Relaxed structures from a DFT study of these cases, among others:
- a parallel bilayer of SnS2 on GaSe in AbbA BcA stacking; sites lettered from the bottom, anions in capitals, strained to a common lattice
- a parallel bilayer of SnS2 on GaSe in AbbA CaB stacking; sites lettered from the bottom, anions in capitals, strained to a common lattice
- a parallel bilayer of SnS2 on GaSe midway between AbbA BcA and AbbA CaB stacking; sites lettered from the bottom, anions in capitals, strained to a common lattice
- a parallel bilayer of SnS2 on GaSe in AbbA AbC stacking; sites lettered from the bottom, anions in capitals, strained to a common lattice
- a parallel bilayer of SnS2 on GaSe sliding from AbbA BcA to AbbA CaB stacking; sites lettered from the bottom, anions in capitals, strained to a common lattice
- a parallel bilayer of SnS2 on GaSe with its upper layer shifted 1/6 of the cell's long diagonal from AbbA AbC stacking; sites lettered from the bottom, anions in capitals, strained to a common lattice
- a parallel bilayer of SnS2 on GaSe with its upper layer shifted 5/12 of the cell's long diagonal from AbbA AbC stacking; sites lettered from the bottom, anions in capitals, strained to a common lattice
- a parallel bilayer of SnS2 on GaSe with its upper layer shifted 7/12 of the cell's long diagonal from AbbA AbC stacking; sites lettered from the bottom, anions in capitals, strained to a common lattice

They can include metastable forms, forms that only their symmetry keeps from distorting, and reference structures, such as a clean host or a free molecule. Many lattices were held, and may come from another functional.

A free-standing sheet (2 Ga and 2 Se atoms), relaxed in r2SCAN+rVV10:
4
Lattice="3.2076 -1.8519 0 3.2076 1.8519 0 0 0 19" pbc="T T F"
Se 0 0 7.101
Ga 2.138 0 8.285
Ga 2.138 0 10.715
Se 0 0 11.899

A free-standing sheet (2 S and 1 Sn atoms), relaxed in r2SCAN+rVV10:
3
Lattice="3.2076 -1.8519 0 3.2076 1.8519 0 0 0 17" pbc="T T F"
S 0 0 7.049
Sn 2.138 0 8.5
S 4.277 0 9.951

A free-standing sheet (2 Ga, 2 S, 2 Se and 1 Sn atoms), relaxed in r2SCAN+rVV10:
7
Lattice="3.2076 -1.8519 0 3.2076 1.8519 0 0 0 25" pbc="T T F"
Se 0 0 6.732
Ga 2.138 0 7.916
Ga 2.138 0 10.347
Se 0 0 11.531
S 0 0 15.396
Sn 2.138 0 16.848
S 4.277 0 18.299

A free-standing sheet (2 Ga, 2 S, 2 Se and 1 Sn atoms), relaxed in r2SCAN+rVV10 with the layers' lateral shift held:
7
Lattice="3.2076 -1.8519 0 3.2076 1.8519 0 0 0 25" pbc="T T F"
Se 0.013 0 6.871
Ga 2.152 0 8.055
Ga 2.127 0 10.485
Se 6.4 0 11.67
S 1.078 0 15.238
Sn 3.205 0 16.69
S 5.34 0 18.141

A free-standing sheet (2 Ga, 2 S, 2 Se and 1 Sn atoms), relaxed in r2SCAN+rVV10:
7
Lattice="3.2076 -1.8519 0 3.2076 1.8519 0 0 0 25" pbc="T T F"
Se 0 0 7.078
Ga 2.138 0 8.262
Ga 2.138 0 10.693
Se 0 0 11.877
S 2.138 0 15.05
Sn 4.277 0 16.502
S 0 0 17.953

A free-standing sheet (2 Ga, 2 S, 2 Se and 1 Sn atoms), relaxed in r2SCAN+rVV10 with the layers' lateral shift held:
7
Lattice="3.2076 -1.8519 0 3.2076 1.8519 0 0 0 25" pbc="T T F"
Se 6.408 0 7.04
Ga 2.131 0 8.224
Ga 2.145 0 10.655
Se 0.007 0 11.838
S 2.667 0 15.078
Sn 4.814 0 16.53
S 0.539 0 17.98

A free-standing sheet (2 Ga, 2 S, 2 Se and 1 Sn atoms), relaxed in r2SCAN+rVV10 with the layers' lateral shift held:
7
Lattice="3.2076 -1.8519 0 3.2076 1.8519 0 0 0 25" pbc="T T F"
Se 6.412 0 7.009
Ga 2.135 0 8.193
Ga 2.142 0 10.624
Se 0.002 0 11.807
S 3.203 0 15.112
Sn 5.348 0 16.564
S 1.072 0 18.014

A free-standing sheet (2 Ga, 2 S, 2 Se and 1 Sn atoms), relaxed in r2SCAN+rVV10 with the layers' lateral shift held:
7
Lattice="3.2076 -1.8519 0 3.2076 1.8519 0 0 0 25" pbc="T T F"
Se 0.003 0 7.032
Ga 2.142 0 8.216
Ga 2.137 0 10.647
Se 6.41 0 11.83
S 3.742 0 15.089
Sn 5.881 0 16.541
S 1.604 0 17.991

A free-standing sheet (2 Ga, 2 S, 2 Se and 1 Sn atoms), relaxed in r2SCAN+rVV10:
7
Lattice="3.2076 -1.8519 0 3.2076 1.8519 0 0 0 25" pbc="T T F"
Se 0 0 7.071
Ga 2.138 0 8.255
Ga 2.138 0 10.685
Se 0 0 11.868
S 4.277 0 15.061
Sn 0 0 16.513
S 2.138 0 17.962

A free-standing sheet (2 Ga, 2 S, 2 Se and 1 Sn atoms), relaxed in r2SCAN+rVV10 with the layers' lateral shift held:
7
Lattice="3.2076 -1.8519 0 3.2076 1.8519 0 0 0 25" pbc="T T F"
Se 6.404 0 6.866
Ga 2.127 0 8.051
Ga 2.147 0 10.481
Se 0.013 0 11.665
S 5.34 0 15.244
Sn 1.071 0 16.696
S 3.211 0 18.147

A free-standing sheet (2 Ga and 2 Se atoms), relaxed in rev-vdW-DF2:
4
Lattice="3.253 -1.8914 0 3.253 1.8914 0 0 0 19" pbc="T T F"
Se 6.504 0 7.086
Ga 2.171 0 8.275
Ga 2.171 0 10.725
Se 6.504 0 11.914

A free-standing sheet (2 Ga and 2 Se atoms), relaxed in rev-vdW-DF2:
4
Lattice="3.2296 -1.8646 0 3.2296 1.8646 0 0 0 19" pbc="T T F"
Se 0 0 7.069
Ga 2.153 0 8.276
Ga 2.153 0 10.724
Se 0 0 11.931

A free-standing sheet (2 S and 1 Sn atoms), relaxed in rev-vdW-DF2:
3
Lattice="3.2296 -1.8646 0 3.2296 1.8646 0 0 0 17" pbc="T T F"
S 0 0 7.032
Sn 2.153 0 8.5
S 4.306 0 9.968

A free-standing sheet (2 Ga, 2 S, 2 Se and 1 Sn atoms), relaxed in rev-vdW-DF2:
7
Lattice="3.2296 -1.8646 0 3.2296 1.8646 0 0 0 25" pbc="T T F"
Se 0 0 6.728
Ga 2.153 0 7.935
Ga 2.153 0 10.383
Se 0 0 11.591
S 0 0 15.348
Sn 2.153 0 16.82
S 4.306 0 18.289

A free-standing sheet (2 Ga, 2 S, 2 Se and 1 Sn atoms), relaxed in rev-vdW-DF2 with the layers' lateral shift held:
7
Lattice="3.2296 -1.8646 0 3.2296 1.8646 0 0 0 25" pbc="T T F"
Se 0.013 0 6.862
Ga 2.166 0 8.069
Ga 2.142 0 10.517
Se 6.444 0 11.724
S 1.088 0 15.196
Sn 3.226 0 16.669
S 5.375 0 18.137

A free-standing sheet (2 Ga, 2 S, 2 Se and 1 Sn atoms), relaxed in rev-vdW-DF2:
7
Lattice="3.2296 -1.8646 0 3.2296 1.8646 0 0 0 25" pbc="T T F"
Se 0 0 7.077
Ga 2.153 0 8.284
Ga 2.153 0 10.733
Se 0 0 11.941
S 2.153 0 14.999
Sn 4.306 0 16.471
S 0 0 17.939

A free-standing sheet (2 Ga, 2 S, 2 Se and 1 Sn atoms), relaxed in rev-vdW-DF2 with the layers' lateral shift held:
7
Lattice="3.2296 -1.8646 0 3.2296 1.8646 0 0 0 25" pbc="T T F"
Se 6.451 0 7.037
Ga 2.145 0 8.243
Ga 2.16 0 10.692
Se 0.008 0 11.9
S 2.682 0 15.029
Sn 4.848 0 16.502
S 0.544 0 17.97

A free-standing sheet (2 Ga, 2 S, 2 Se and 1 Sn atoms), relaxed in rev-vdW-DF2 with the layers' lateral shift held:
7
Lattice="3.2296 -1.8646 0 3.2296 1.8646 0 0 0 25" pbc="T T F"
Se 6.456 0 7.005
Ga 2.15 0 8.211
Ga 2.157 0 10.66
Se 0.002 0 11.867
S 3.223 0 15.065
Sn 5.385 0 16.537
S 1.081 0 18.005

A free-standing sheet (2 Ga, 2 S, 2 Se and 1 Sn atoms), relaxed in rev-vdW-DF2 with the layers' lateral shift held:
7
Lattice="3.2296 -1.8646 0 3.2296 1.8646 0 0 0 25" pbc="T T F"
Se 0.003 0 7.025
Ga 2.156 0 8.231
Ga 2.152 0 10.68
Se 6.454 0 11.887
S 3.767 0 15.046
Sn 5.921 0 16.518
S 1.616 0 17.985

A free-standing sheet (2 Ga, 2 S, 2 Se and 1 Sn atoms), relaxed in rev-vdW-DF2:
7
Lattice="3.2296 -1.8646 0 3.2296 1.8646 0 0 0 25" pbc="T T F"
Se 0 0 7.067
Ga 2.153 0 8.274
Ga 2.153 0 10.723
Se 0 0 11.928
S 4.306 0 15.014
Sn 0 0 16.486
S 2.153 0 17.952

A free-standing sheet (2 Ga, 2 S, 2 Se and 1 Sn atoms), relaxed in rev-vdW-DF2 with the layers' lateral shift held:
7
Lattice="3.2296 -1.8646 0 3.2296 1.8646 0 0 0 25" pbc="T T F"
Se 6.448 0 6.854
Ga 2.143 0 8.061
Ga 2.161 0 10.509
Se 0.013 0 11.717
S 5.376 0 15.207
Sn 1.079 0 16.679
S 3.234 0 18.147

A free-standing sheet (2 Ga and 2 Se atoms), relaxed in optB86b-vdW:
4
Lattice="3.2449 -1.8866 0 3.2449 1.8866 0 0 0 19" pbc="T T F"
Se 6.487 0 7.086
Ga 2.165 0 8.277
Ga 2.165 0 10.723
Se 6.487 0 11.914

A free-standing sheet (2 Ga and 2 Se atoms), relaxed in optB86b-vdW:
4
Lattice="3.2226 -1.8606 0 3.2226 1.8606 0 0 0 19" pbc="T T F"
Se 0 0 7.07
Ga 2.148 0 8.278
Ga 2.148 0 10.722
Se 0 0 11.93

A free-standing sheet (2 S and 1 Sn atoms), relaxed in optB86b-vdW:
3
Lattice="3.2226 -1.8606 0 3.2226 1.8606 0 0 0 17" pbc="T T F"
S 0 0 7.031
Sn 2.148 0 8.5
S 4.297 0 9.969

A free-standing sheet (2 Ga, 2 S, 2 Se and 1 Sn atoms), relaxed in optB86b-vdW:
7
Lattice="3.2226 -1.8606 0 3.2226 1.8606 0 0 0 25" pbc="T T F"
Se 0 0 6.728
Ga 2.148 0 7.937
Ga 2.148 0 10.381
Se 0 0 11.591
S 0 0 15.346
Sn 2.148 0 16.818
S 4.297 0 18.288

A free-standing sheet (2 Ga, 2 S, 2 Se and 1 Sn atoms), relaxed in optB86b-vdW with the layers' lateral shift held:
7
Lattice="3.2226 -1.8606 0 3.2226 1.8606 0 0 0 25" pbc="T T F"
Se 0.014 0 6.862
Ga 2.162 0 8.071
Ga 2.137 0 10.515
Se 6.429 0 11.724
S 1.086 0 15.194
Sn 3.219 0 16.667
S 5.364 0 18.137

A free-standing sheet (2 Ga, 2 S, 2 Se and 1 Sn atoms), relaxed in optB86b-vdW:
7
Lattice="3.2226 -1.8606 0 3.2226 1.8606 0 0 0 25" pbc="T T F"
Se 0 0 7.073
Ga 2.148 0 8.282
Ga 2.148 0 10.727
Se 0 0 11.937
S 2.148 0 15.001
Sn 4.297 0 16.474
S 0 0 17.943

A free-standing sheet (2 Ga, 2 S, 2 Se and 1 Sn atoms), relaxed in optB86b-vdW with the layers' lateral shift held:
7
Lattice="3.2226 -1.8606 0 3.2226 1.8606 0 0 0 25" pbc="T T F"
Se 6.438 0 7.034
Ga 2.141 0 8.242
Ga 2.156 0 10.687
Se 0.008 0 11.896
S 2.677 0 15.031
Sn 4.837 0 16.504
S 0.543 0 17.973

A free-standing sheet (2 Ga, 2 S, 2 Se and 1 Sn atoms), relaxed in optB86b-vdW with the layers' lateral shift held:
7
Lattice="3.2226 -1.8606 0 3.2226 1.8606 0 0 0 25" pbc="T T F"
Se 6.442 0 7.002
Ga 2.145 0 8.21
Ga 2.153 0 10.655
Se 0.002 0 11.864
S 3.216 0 15.066
Sn 5.373 0 16.539
S 1.079 0 18.008

A free-standing sheet (2 Ga, 2 S, 2 Se and 1 Sn atoms), relaxed in optB86b-vdW with the layers' lateral shift held:
7
Lattice="3.2226 -1.8606 0 3.2226 1.8606 0 0 0 25" pbc="T T F"
Se 0.003 0 7.022
Ga 2.151 0 8.231
Ga 2.147 0 10.675
Se 6.44 0 11.884
S 3.759 0 15.047
Sn 5.908 0 16.52
S 1.612 0 17.988

A free-standing sheet (2 Ga, 2 S, 2 Se and 1 Sn atoms), relaxed in optB86b-vdW:
7
Lattice="3.2226 -1.8606 0 3.2226 1.8606 0 0 0 25" pbc="T T F"
Se 0 0 7.063
Ga 2.148 0 8.272
Ga 2.148 0 10.716
Se 0 0 11.924
S 4.297 0 15.017
Sn 0 0 16.489
S 2.148 0 17.957

A free-standing sheet (2 Ga, 2 S, 2 Se and 1 Sn atoms), relaxed in optB86b-vdW with the layers' lateral shift held:
7
Lattice="3.2226 -1.8606 0 3.2226 1.8606 0 0 0 25" pbc="T T F"
Se 6.434 0 6.854
Ga 2.137 0 8.063
Ga 2.157 0 10.507
Se 0.014 0 11.716
S 5.364 0 15.205
Sn 1.077 0 16.678
S 3.227 0 18.147

A free-standing sheet (2 Ga and 2 Se atoms), relaxed in LDA:
4
Lattice="3.1874 -1.8532 0 3.1874 1.8532 0 0 0 19" pbc="T T F"
Se 6.373 0 7.125
Ga 2.127 0 8.299
Ga 2.127 0 10.701
Se 6.373 0 11.875

A free-standing sheet (2 Ga and 2 Se atoms), relaxed in LDA:
4
Lattice="3.1728 -1.8318 0 3.1728 1.8318 0 0 0 19" pbc="T T F"
Se 0 0 7.112
Ga 2.115 0 8.299
Ga 2.115 0 10.701
Se 0 0 11.888

A free-standing sheet (2 S and 1 Sn atoms), relaxed in LDA:
3
Lattice="3.1728 -1.8318 0 3.1728 1.8318 0 0 0 17" pbc="T T F"
S 0 0 7.046
Sn 2.115 0 8.5
S 4.23 0 9.954

A free-standing sheet (2 Ga, 2 S, 2 Se and 1 Sn atoms), relaxed in LDA:
7
Lattice="3.1728 -1.8318 0 3.1728 1.8318 0 0 0 25" pbc="T T F"
Se 0 0 6.8
Ga 2.115 0 7.987
Ga 2.115 0 10.389
Se 0 0 11.578
S 0 0 15.299
Sn 2.115 0 16.757
S 4.23 0 18.211

A free-standing sheet (2 Ga, 2 S, 2 Se and 1 Sn atoms), relaxed in LDA with the layers' lateral shift held:
7
Lattice="3.1728 -1.8318 0 3.1728 1.8318 0 0 0 25" pbc="T T F"
Se 0.01 0 6.945
Ga 2.125 0 8.132
Ga 2.107 0 10.534
Se 6.335 0 11.723
S 1.067 0 15.132
Sn 3.17 0 16.59
S 5.282 0 18.044

A free-standing sheet (2 Ga, 2 S, 2 Se and 1 Sn atoms), relaxed in LDA:
7
Lattice="3.1728 -1.8318 0 3.1728 1.8318 0 0 0 25" pbc="T T F"
Se 0 0 7.187
Ga 2.115 0 8.374
Ga 2.115 0 10.777
Se 0 0 11.967
S 2.115 0 14.894
Sn 4.23 0 16.354
S 0 0 17.807

A free-standing sheet (2 Ga, 2 S, 2 Se and 1 Sn atoms), relaxed in LDA with the layers' lateral shift held:
7
Lattice="3.1728 -1.8318 0 3.1728 1.8318 0 0 0 25" pbc="T T F"
Se 6.338 0 7.142
Ga 2.107 0 8.329
Ga 2.123 0 10.732
Se 0.008 0 11.922
S 2.634 0 14.931
Sn 4.763 0 16.39
S 0.535 0 17.844

A free-standing sheet (2 Ga, 2 S, 2 Se and 1 Sn atoms), relaxed in LDA with the layers' lateral shift held:
7
Lattice="3.1728 -1.8318 0 3.1728 1.8318 0 0 0 25" pbc="T T F"
Se 6.341 0 7.106
Ga 2.111 0 8.293
Ga 2.121 0 10.696
Se 0.004 0 11.885
S 3.165 0 14.972
Sn 5.29 0 16.431
S 1.063 0 17.885

A free-standing sheet (2 Ga, 2 S, 2 Se and 1 Sn atoms), relaxed in LDA with the layers' lateral shift held:
7
Lattice="3.1728 -1.8318 0 3.1728 1.8318 0 0 0 25" pbc="T T F"
Se 0.002 0 7.128
Ga 2.117 0 8.315
Ga 2.115 0 10.718
Se 6.342 0 11.906
S 3.7 0 14.951
Sn 5.817 0 16.41
S 1.588 0 17.863

A free-standing sheet (2 Ga, 2 S, 2 Se and 1 Sn atoms), relaxed in LDA:
7
Lattice="3.1728 -1.8318 0 3.1728 1.8318 0 0 0 25" pbc="T T F"
Se 0 0 7.176
Ga 2.115 0 8.363
Ga 2.115 0 10.766
Se 0 0 11.953
S 4.23 0 14.91
Sn 0 0 16.369
S 2.115 0 17.822

A free-standing sheet (2 Ga, 2 S, 2 Se and 1 Sn atoms), relaxed in LDA with the layers' lateral shift held:
7
Lattice="3.1728 -1.8318 0 3.1728 1.8318 0 0 0 25" pbc="T T F"
Se 6.339 0 6.933
Ga 2.108 0 8.12
Ga 2.121 0 10.523
Se 0.009 0 11.711
S 5.283 0 15.148
Sn 1.059 0 16.606
S 3.176 0 18.06

A free-standing sheet (2 Ga, 2 S, 2 Se and 1 Sn atoms), relaxed in r2SCAN+rVV10 with the layers' lateral shift held:
7
Lattice="3.2076 -1.8519 0 3.2076 1.8519 0 0 0 25" pbc="T T F"
Se 3.206 1.838 6.949
Ga 2.136 -0.013 8.133
Ga 2.141 0.011 10.564
Se 3.209 -1.836 11.748
S 3.204 0.454 15.164
Sn 5.347 0.466 16.617
S 1.071 0.469 18.067
